Relaxed structures: I4/mmm NbPd3(001) on P4/mmm SrNb4O6(001)

5 cells of NbPd3(001) on 4 of SrNb4O6(001), with [2-10] along [100]; the film is strained by −4.5% and −4.5% in the plane and +4.8% along its normal. The learned potential PET-MAD placed the film on the substrate, for up to three pairs of terminations. DFT then relaxed up to 6 Å on each side of the interface, with the rest of the substrate held and the rest of the film rigid, and the same atoms of each slab alone.

The interface (47 Nb, 48 O, 45 Pd and 8 Sr atoms), relaxed in r2SCAN+rVV10:
148
Lattice="8.324 0 0 0 8.324 0 0 0 40.32" pbc="T T F"
O 2.076 0.003 6.589
O 6.238 0.003 6.589
O -0.001 2.082 6.591
O 4.161 2.082 6.591
O 2.076 4.165 6.589
O 6.238 4.165 6.589
O -0.001 6.244 6.591
O 4.161 6.244 6.591
Nb 2.085 2.088 6.718
Nb 6.247 2.088 6.718
Nb 2.085 6.25 6.718
Nb 6.247 6.25 6.718
Nb 4.161 2.081 8.627
Nb 8.323 2.081 8.627
Nb 2.083 4.154 8.627
Nb 6.245 4.154 8.627
Nb 4.161 6.243 8.627
Nb 8.323 6.243 8.627
Nb 2.083 8.316 8.627
Nb 6.245 8.316 8.627
O 0.001 0.001 8.798
O 4.163 0.001 8.798
O 0.001 4.163 8.798
O 4.163 4.163 8.798
O 2.081 0 10.824
O 6.243 0 10.824
O 0 2.081 10.824
Nb 2.081 2.081 10.824
O 4.162 2.081 10.824
Nb 6.243 2.081 10.824
O 2.081 4.162 10.824
O 6.243 4.162 10.824
O 0 6.243 10.824
Nb 2.081 6.243 10.824
O 4.162 6.243 10.824
Nb 6.243 6.243 10.824
O 0 0 12.86
O 4.162 0 12.86
O 0 4.162 12.86
O 4.162 4.162 12.86
Nb 2.081 0 12.952
Nb 6.243 0 12.952
Nb 0 2.081 12.952
Nb 4.162 2.081 12.952
Nb 2.081 4.162 12.952
Nb 6.243 4.162 12.952
Nb 0 6.243 12.952
Nb 4.162 6.243 12.952
Nb 2.081 2.081 14.898
Nb 6.243 2.081 14.898
Nb 2.081 6.243 14.898
Nb 6.243 6.243 14.898
O 2.081 0 15.076
O 6.243 0 15.076
O 0 2.081 15.076
O 4.162 2.081 15.076
O 2.081 4.162 15.076
O 6.243 4.162 15.076
O 0 6.243 15.076
O 4.162 6.243 15.076
Sr 4.163 -0.001 16.811
Sr 0.001 4.161 16.811
Sr 4.165 4.161 16.844
Sr 0 8.323 16.806
O 2.049 1.898 17.023
O 6.426 2.053 17.024
O 1.892 6.273 17.022
O 6.269 6.432 17.023
O 4.239 2.069 18.746
O 2.064 4.084 18.745
O 6.252 4.243 18.744
O 4.08 6.257 18.743
Nb 2.112 2.046 18.933
Nb 6.277 2.116 18.934
Nb 2.042 6.208 18.932
Nb 6.204 6.281 18.933
O 6.265 0.074 19.085
O 0.069 2.056 19.084
O 8.249 6.268 19.083
O 2.052 8.254 19.081
Sr 4.158 4.164 20.426
Sr 4.155 0 20.538
Sr 8.32 4.163 20.538
Sr 0.005 8.316 20.669
O 2.575 2.086 20.881
O 6.237 2.587 20.881
O 2.078 5.75 20.881
O 5.738 6.245 20.881
Nb 2.843 1.948 22.988
Nb 6.377 2.852 22.987
Nb 1.932 5.478 22.989
Nb 5.467 6.394 22.989
Pd 5.446 0.576 23.318
Pd 0.559 2.869 23.319
Pd 4.158 4.172 23.341
Pd 7.75 5.491 23.321
Pd 2.825 7.768 23.323
Nb 8.312 0.016 23.715
Pd 4.91 2.477 25.342
Pd 2.455 3.419 25.338
Pd 5.851 4.935 25.343
Pd 3.394 5.874 25.338
Pd 1.651 0.937 25.44
Pd 7.393 1.679 25.438
Pd 0.909 6.676 25.44
Pd 6.648 7.421 25.438
Pd 4.147 0.014 25.63
Pd 8.315 4.176 25.63
Nb 4.151 4.177 27.44
Pd 8.312 0.015 27.516
Nb 5.789 0.826 27.54
Pd 3.292 1.74 27.502
Nb 0.8 2.538 27.542
Pd 6.589 3.318 27.502
Pd 1.714 5.035 27.501
Nb 7.5 5.816 27.54
Pd 5.008 6.615 27.502
Nb 2.511 7.527 27.542
Pd 4.15 0.015 29.598
Pd 1.653 0.847 29.598
Pd 7.48 1.68 29.598
Pd 4.982 2.512 29.598
Pd 2.486 3.345 29.598
Pd 8.312 4.177 29.598
Pd 5.815 5.01 29.598
Pd 3.318 5.841 29.598
Pd 0.821 6.674 29.598
Pd 6.647 7.506 29.598
Nb 8.312 0.015 31.687
Pd 5.814 0.849 31.688
Nb 3.318 1.68 31.687
Pd 0.819 2.514 31.688
Nb 6.648 3.344 31.687
Pd 4.149 4.178 31.688
Nb 1.653 5.009 31.687
Pd 7.479 5.843 31.688
Nb 4.983 6.674 31.687
Pd 2.484 7.508 31.688
Pd 4.151 0.016 33.665
Pd 1.653 0.849 33.664
Pd 7.48 1.681 33.665
Pd 4.983 2.514 33.664
Pd 2.486 3.345 33.665
Pd 8.313 4.178 33.664
Pd 5.816 5.01 33.665
Pd 3.318 5.843 33.664
Pd 0.821 6.675 33.665
Pd 6.648 7.508 33.664

The strained slab of I4/mmm NbPd3(001) alone (15 Nb and 45 Pd atoms), relaxed in r2SCAN+rVV10:
60
Lattice="8.324 0 0 0 8.324 0 0 0 24" pbc="T T F"
Pd 5.799 0.869 6.823
Pd 0.805 2.534 6.823
Pd 4.134 4.199 6.823
Pd 7.464 5.863 6.823
Pd 2.469 7.528 6.823
Nb 8.299 0.034 6.854
Nb 3.304 1.699 6.854
Nb 6.634 3.363 6.854
Nb 1.639 5.028 6.854
Nb 4.969 6.693 6.854
Pd 4.135 0.035 8.914
Pd 1.638 0.868 8.914
Pd 7.465 1.7 8.914
Pd 4.968 2.532 8.914
Pd 2.471 3.365 8.914
Pd 8.297 4.197 8.914
Pd 5.8 5.03 8.914
Pd 3.303 5.862 8.914
Pd 0.806 6.695 8.914
Pd 6.633 7.527 8.914
Pd 8.297 0.036 11.015
Nb 5.8 0.868 11.015
Pd 3.303 1.7 11.015
Nb 0.806 2.533 11.015
Pd 6.632 3.365 11.015
Nb 4.135 4.197 11.015
Pd 1.638 5.03 11.015
Nb 7.465 5.862 11.015
Pd 4.968 6.695 11.015
Nb 2.471 7.527 11.015
Pd 4.136 0.036 13.084
Pd 1.638 0.868 13.084
Pd 7.465 1.7 13.084
Pd 4.968 2.532 13.084
Pd 2.471 3.365 13.084
Pd 8.297 4.197 13.084
Pd 5.8 5.03 13.084
Pd 3.303 5.862 13.084
Pd 0.806 6.695 13.084
Pd 6.633 7.527 13.084
Nb 8.298 0.035 15.173
Pd 5.799 0.869 15.174
Nb 3.303 1.7 15.173
Pd 0.805 2.534 15.174
Nb 6.633 3.365 15.173
Pd 4.134 4.199 15.174
Nb 1.639 5.03 15.173
Pd 7.464 5.864 15.174
Nb 4.968 6.694 15.173
Pd 2.469 7.529 15.174
Pd 4.136 0.036 17.151
Pd 1.639 0.869 17.15
Pd 7.466 1.701 17.151
Pd 4.968 2.534 17.15
Pd 2.471 3.366 17.151
Pd 8.298 4.199 17.15
Pd 5.801 5.031 17.151
Pd 3.304 5.864 17.15
Pd 0.806 6.696 17.151
Pd 6.633 7.528 17.15

The interface (47 Nb, 48 O, 45 Pd and 8 Sr atoms), relaxed in r2SCAN+rVV10:
148
Lattice="8.324 0 0 0 8.324 0 0 0 40.32" pbc="T T F"
O 2.052 2.064 6.594
O 6.214 2.064 6.594
O 2.052 6.226 6.594
O 6.214 6.226 6.594
Sr 0.02 0.005 6.946
Sr 4.182 0.005 6.946
Sr 0.02 4.167 6.946
Sr 4.182 4.167 6.946
Nb 2.083 2.081 8.536
O 4.159 2.083 8.535
Nb 6.245 2.081 8.536
O 8.321 2.083 8.535
O 2.088 4.158 8.535
O 6.25 4.158 8.535
Nb 2.083 6.242 8.536
O 4.159 6.245 8.535
Nb 6.245 6.242 8.536
O 8.321 6.245 8.535
O 2.088 8.32 8.535
O 6.25 8.32 8.535
O 2.071 2.074 10.486
O 6.233 2.074 10.486
O 2.071 6.236 10.486
O 6.233 6.236 10.486
Sr 0.007 0.004 10.711
Sr 4.169 0.004 10.711
Sr 0.007 4.167 10.711
Sr 4.169 4.167 10.711
O 2.081 0 12.426
O 6.243 0 12.426
O 0 2.081 12.426
O 4.162 2.081 12.426
O 2.081 4.162 12.426
O 6.243 4.162 12.426
O 0 6.243 12.426
O 4.162 6.243 12.426
Nb 2.081 2.081 12.604
Nb 6.243 2.081 12.604
Nb 2.081 6.243 12.604
Nb 6.243 6.243 12.604
O 0 0 14.642
Nb 2.081 0 14.55
O 4.162 0 14.642
Nb 6.243 0 14.55
Nb 0 2.081 14.55
Nb 4.162 2.081 14.55
O 0 4.162 14.642
Nb 2.081 4.162 14.55
O 4.162 4.162 14.642
Nb 6.243 4.162 14.55
Nb 0 6.243 14.55
Nb 4.162 6.243 14.55
O 2.078 -0.001 16.636
O -0.001 2.083 16.635
O 4.162 2.078 16.636
O 2.084 4.162 16.635
Nb 2.081 2.081 16.741
Nb 6.243 2.08 16.716
O 6.232 4.168 16.712
Nb 2.081 6.243 16.716
O 8.317 6.234 16.712
O 4.168 6.251 16.712
O 6.253 8.317 16.712
Nb 6.243 6.242 16.76
Nb 2.087 0.028 18.779
O 4.181 0.004 18.756
Nb 0.028 2.075 18.779
Nb 4.133 2.086 18.779
Nb 2.076 4.133 18.778
O 4.158 4.181 18.754
O 8.305 4.157 18.754
O 0.004 8.305 18.755
Nb 6.221 4.19 18.891
Nb 8.295 6.22 18.891
Nb 4.191 6.265 18.891
Nb 6.266 8.294 18.891
O 4.169 2.042 20.738
O 8.318 2.121 20.737
O 2.12 4.171 20.737
O 2.041 8.32 20.738
Nb 2.082 2.084 20.877
Nb 6.242 6.241 20.912
Nb 6.244 2.079 21.017
O 6.009 4.161 21.019
O 8.322 6.005 21.018
Nb 2.079 6.246 21.017
O 4.162 6.476 21.02
O 6.479 8.321 21.02
Nb 6.979 0.352 23.216
Nb 5.506 3.797 23.215
Nb 0.358 5.499 23.214
Nb 3.803 6.971 23.216
Pd 4.504 1.248 23.281
Pd 7.983 2.899 23.28
Pd 2.905 4.494 23.277
Pd 1.254 7.973 23.284
Pd 6.244 6.236 23.543
Nb 2.081 2.07 23.719
Pd 2.933 0.37 25.441
Pd 0.378 1.22 25.441
Pd 6.243 2.073 25.374
Pd 3.783 2.925 25.44
Pd 1.228 3.774 25.44
Pd 7.069 4.545 25.435
Pd 4.553 5.408 25.434
Pd 2.081 6.234 25.374
Pd 7.932 7.061 25.436
Pd 5.416 7.925 25.436
Pd 7.075 0.405 27.515
Nb 4.59 1.245 27.536
Pd 2.081 2.072 27.485
Nb 7.895 2.9 27.536
Pd 5.41 3.74 27.514
Nb 2.908 4.582 27.536
Pd 0.413 5.402 27.514
Nb 6.243 6.234 27.501
Pd 3.748 7.066 27.515
Nb 1.253 7.887 27.536
Pd 2.913 0.408 29.592
Pd 0.416 1.24 29.593
Pd 6.243 2.072 29.592
Pd 3.745 2.904 29.593
Pd 1.249 3.737 29.592
Pd 7.075 4.569 29.593
Pd 4.578 5.402 29.592
Pd 2.081 6.234 29.593
Pd 7.908 7.067 29.592
Pd 5.41 7.899 29.593
Nb 7.075 0.407 31.682
Pd 4.577 1.241 31.682
Nb 2.081 2.072 31.682
Pd 7.906 2.906 31.682
Nb 5.411 3.737 31.682
Pd 2.912 4.571 31.682
Nb 0.416 5.402 31.682
Pd 6.242 6.236 31.682
Nb 3.746 7.066 31.682
Pd 1.247 7.901 31.682
Pd 2.913 0.408 33.659
Pd 0.416 1.241 33.659
Pd 6.243 2.073 33.659
Pd 3.746 2.906 33.659
Pd 1.249 3.738 33.659
Pd 7.076 4.571 33.659
Pd 4.578 5.403 33.659
Pd 2.081 6.236 33.659
Pd 7.908 7.068 33.659
Pd 5.411 7.9 33.659

The interface (47 Nb, 48 O, 45 Pd and 8 Sr atoms), relaxed in r2SCAN+rVV10:
148
Lattice="8.324 0 0 0 8.324 0 0 0 40.96" pbc="T T F"
O 2.076 0.003 6.775
O 6.238 0.003 6.775
O -0.001 2.082 6.777
O 4.161 2.082 6.777
O 2.076 4.165 6.775
O 6.238 4.165 6.775
O -0.001 6.244 6.777
O 4.161 6.244 6.777
Nb 2.085 2.088 6.904
Nb 6.247 2.088 6.904
Nb 2.085 6.25 6.904
Nb 6.247 6.25 6.904
Nb 4.161 2.081 8.813
Nb 8.323 2.081 8.813
Nb 2.083 4.154 8.813
Nb 6.245 4.154 8.813
Nb 4.161 6.243 8.813
Nb 8.323 6.243 8.813
Nb 2.083 8.316 8.813
Nb 6.245 8.316 8.813
O 0.001 0.001 8.984
O 4.163 0.001 8.984
O 0.001 4.163 8.984
O 4.163 4.163 8.984
O 2.081 0 11.01
O 6.243 0 11.01
O 0 2.081 11.01
Nb 2.081 2.081 11.01
O 4.162 2.081 11.01
Nb 6.243 2.081 11.01
O 2.081 4.162 11.01
O 6.243 4.162 11.01
O 0 6.243 11.01
Nb 2.081 6.243 11.01
O 4.162 6.243 11.01
Nb 6.243 6.243 11.01
O 0 0 13.047
O 4.162 0 13.047
O 0 4.162 13.047
O 4.162 4.162 13.047
Nb 2.081 0 13.138
Nb 6.243 0 13.138
Nb 0 2.081 13.138
Nb 4.162 2.081 13.138
Nb 2.081 4.162 13.138
Nb 6.243 4.162 13.138
Nb 0 6.243 13.138
Nb 4.162 6.243 13.138
Nb 2.081 2.081 15.084
Nb 6.243 2.081 15.084
Nb 2.081 6.243 15.084
Nb 6.243 6.243 15.084
O 2.081 0 15.262
O 6.243 0 15.262
O 0 2.081 15.262
O 4.162 2.081 15.262
O 2.081 4.162 15.262
O 6.243 4.162 15.262
O 0 6.243 15.262
O 4.162 6.243 15.262
Sr 0.041 4.089 17.107
Sr 4.246 4.121 17.114
Sr 4.21 8.249 17.108
Sr 0.082 8.283 17.115
O 1.927 2.017 17.189
O 6.323 2.237 17.191
O 6.109 6.141 17.192
O 2.178 6.385 17.187
O 4.173 2.106 18.907
O 2.074 4.158 18.936
O 0.024 6.246 18.91
O 6.238 8.312 18.89
Nb 2.184 2.009 19.141
Nb 6.331 1.987 19.145
Nb 2.176 6.156 19.14
Nb 6.346 6.162 19.149
O 2.247 8.311 19.245
O 0.024 1.93 19.273
O 6.402 4.135 19.299
O 4.201 6.095 19.278
O 5.891 1.88 20.974
O 2.228 2.393 20.99
Sr 0.26 4.093 20.989
O 1.769 6.151 20.983
O 6.441 6.595 20.983
Sr 0.129 8.118 21.008
Sr 4.38 8.2 20.991
Sr 4.297 3.903 21.063
Pd 2.573 2.812 23.722
Pd 6.73 6.986 23.739
Pd 1.765 0.315 23.811
Pd 7.597 1.172 23.811
Pd 5.1 1.978 23.756
Pd 5.925 4.486 23.792
Pd 3.425 5.319 23.794
Pd 0.926 6.137 23.773
Pd 0.08 3.65 23.877
Pd 4.237 7.804 23.883
Pd 0.079 7.806 25.728
Nb 5.924 0.321 25.815
Pd 3.426 1.174 25.754
Nb 0.928 1.979 25.822
Pd 6.734 2.819 25.778
Nb 4.248 3.647 25.759
Pd 1.769 4.477 25.759
Nb 7.586 5.329 25.807
Pd 5.092 6.137 25.77
Nb 2.575 6.978 25.834
Pd 1.755 0.321 27.885
Pd 7.586 1.155 27.888
Pd 5.086 1.987 27.893
Pd 2.59 2.82 27.89
Pd 0.091 3.653 27.89
Pd 5.916 4.485 27.894
Pd 3.42 5.316 27.892
Pd 0.92 6.149 27.886
Pd 6.749 6.985 27.888
Pd 4.252 7.816 27.889
Nb 3.42 1.155 29.948
Nb 6.75 2.819 29.948
Nb 1.755 4.484 29.948
Nb 5.085 6.149 29.948
Nb 0.09 7.814 29.948
Pd 5.918 0.324 29.985
Pd 0.923 1.989 29.985
Pd 4.253 3.654 29.985
Pd 7.583 5.319 29.985
Pd 2.588 6.983 29.985
Pd 1.756 0.323 32.063
Pd 7.583 1.156 32.062
Pd 5.086 1.988 32.063
Pd 2.589 2.821 32.062
Pd 0.091 3.653 32.063
Pd 5.919 4.486 32.062
Pd 3.421 5.318 32.063
Pd 0.924 6.15 32.062
Pd 6.75 6.983 32.063
Pd 4.254 7.815 32.062
Nb 5.918 0.32 34.122
Pd 3.417 1.156 34.124
Nb 0.924 1.984 34.122
Pd 6.746 2.821 34.124
Nb 4.253 3.649 34.122
Pd 1.752 4.486 34.124
Nb 7.583 5.314 34.122
Pd 5.082 6.151 34.124
Nb 2.589 6.979 34.122
Pd 0.087 7.816 34.124

The strained slab of I4/mmm NbPd3(001) alone (15 Nb and 45 Pd atoms), relaxed in r2SCAN+rVV10:
60
Lattice="8.324 0 0 0 8.324 0 0 0 24" pbc="T T F"
Pd 1.758 0.342 6.845
Pd 7.585 1.174 6.845
Pd 5.088 2.007 6.845
Pd 2.59 2.839 6.845
Pd 0.093 3.672 6.845
Pd 5.92 4.504 6.845
Pd 3.423 5.336 6.845
Pd 0.926 6.169 6.845
Pd 6.752 7.001 6.845
Pd 4.255 7.834 6.845
Nb 5.92 0.342 8.837
Pd 3.423 1.175 8.797
Nb 0.926 2.007 8.837
Pd 6.752 2.839 8.797
Nb 4.255 3.672 8.837
Pd 1.758 4.504 8.797
Nb 7.585 5.337 8.837
Pd 5.088 6.169 8.797
Nb 2.591 7.001 8.837
Pd 0.093 7.834 8.797
Pd 1.758 0.342 10.923
Pd 7.585 1.174 10.923
Pd 5.088 2.006 10.923
Pd 2.591 2.839 10.923
Pd 0.093 3.671 10.923
Pd 5.92 4.503 10.923
Pd 3.423 5.336 10.923
Pd 0.926 6.168 10.923
Pd 6.753 7.001 10.923
Pd 4.255 7.833 10.923
Pd 5.92 0.343 13.011
Nb 3.423 1.173 12.975
Pd 0.926 2.007 13.011
Nb 6.752 2.838 12.975
Pd 4.255 3.672 13.011
Nb 1.758 4.503 12.975
Pd 7.585 5.337 13.011
Nb 5.087 6.167 12.975
Pd 2.591 7.002 13.011
Nb 0.093 7.832 12.975
Pd 1.759 0.342 15.09
Pd 7.586 1.174 15.088
Pd 5.088 2.006 15.09
Pd 2.592 2.839 15.088
Pd 0.094 3.671 15.09
Pd 5.921 4.504 15.088
Pd 3.423 5.336 15.09
Pd 0.927 6.169 15.088
Pd 6.753 7.001 15.09
Pd 4.256 7.834 15.088
Nb 5.921 0.338 17.148
Nb 0.926 2.003 17.148
Nb 4.256 3.668 17.148
Nb 7.586 5.333 17.148
Nb 2.591 6.997 17.148
Pd 3.419 1.175 17.15
Pd 6.749 2.84 17.15
Pd 1.754 4.505 17.15
Pd 5.084 6.169 17.15
Pd 0.089 7.834 17.15
